Relaxed structures: ScSb2S4I

In ScSb2S4I, every Sb atom was replaced by P, As or Bi. Each began in the structure of ScSb2S4I, and the atoms and the lattice relaxed within its symmetry.

ScSb2S4I (P4/mmm), unstable to distortion according to a learned potential, relaxed in PBEsol (GPAW):
{"group": "P4/mmm", "cell": {"a": 4.597, "c": 11.621}, "sites": [["I", "1a", 0, 0, 0], ["S", "4i", 0, 0.5, 0.3693], ["Sb", "2g", 0, 0, 0.2654], ["Sc", "1d", 0.5, 0.5, 0.5]]}

ScSb2S4I (P4/mmm), unstable to distortion according to a learned potential, relaxed in optB86b-vdW (VASP):
{"group": "P4/mmm", "cell": {"a": 4.624, "c": 11.775}, "sites": [["I", "1a", 0, 0, 0], ["S", "4i", 0, 0.5, 0.37], ["Sb", "2g", 0, 0, 0.265], ["Sc", "1d", 0.5, 0.5, 0.5]]}

ScP2S4I (P4/mmm), unstable to distortion according to a learned potential, relaxed in PBEsol (GPAW):
{"group": "P4/mmm", "cell": {"a": 4.366, "c": 10.101}, "sites": [["I", "1a", 0, 0, 0], ["P", "2g", 0, 0, 0.2664], ["S", "4i", 0, 0.5, 0.3435], ["Sc", "1d", 0.5, 0.5, 0.5]]}

ScAs2S4I (P4/mmm), unstable to distortion according to a learned potential, relaxed in PBEsol (GPAW):
{"group": "P4/mmm", "cell": {"a": 4.507, "c": 10.528}, "sites": [["As", "2g", 0, 0, 0.2674], ["I", "1a", 0, 0, 0], ["S", "4i", 0, 0.5, 0.3536], ["Sc", "1d", 0.5, 0.5, 0.5]]}

ScBi2S4I (P4/mmm), unstable to distortion according to a learned potential, relaxed in PBEsol (GPAW):
{"group": "P4/mmm", "cell": {"a": 4.654, "c": 12.018}, "sites": [["Bi", "2g", 0, 0, 0.2629], ["I", "1a", 0, 0, 0], ["S", "4i", 0, 0.5, 0.3741], ["Sc", "1d", 0.5, 0.5, 0.5]]}

ScBi2S4I (P4/mmm), unstable to distortion according to a learned potential, relaxed in optB86b-vdW (VASP):
{"group": "P4/mmm", "cell": {"a": 4.677, "c": 12.146}, "sites": [["Bi", "2g", 0, 0, 0.262], ["I", "1a", 0, 0, 0], ["S", "4i", 0, 0.5, 0.3742], ["Sc", "1d", 0.5, 0.5, 0.5]]}

ScAs2S4I (P4/mmm), held on the lattice of ScSb2S4I, relaxed in r2SCAN (VASP):
{"group": "P4/mmm", "cell": {"a": 4.645, "c": 11.741}, "sites": [["As", "2g", 0, 0, 0.2735], ["I", "1a", 0, 0, 0], ["S", "4i", 0, 0.5, 0.3622], ["Sc", "1d", 0.5, 0.5, 0.5]]}

ScAs2S4I (P4/mmm), held on the lattice of ScSb2S4I, relaxed in PBEsol (GPAW):
{"group": "P4/mmm", "cell": {"a": 4.597, "c": 11.621}, "sites": [["As", "2g", 0, 0, 0.2712], ["I", "1a", 0, 0, 0], ["S", "4i", 0, 0.5, 0.3627], ["Sc", "1d", 0.5, 0.5, 0.5]]}
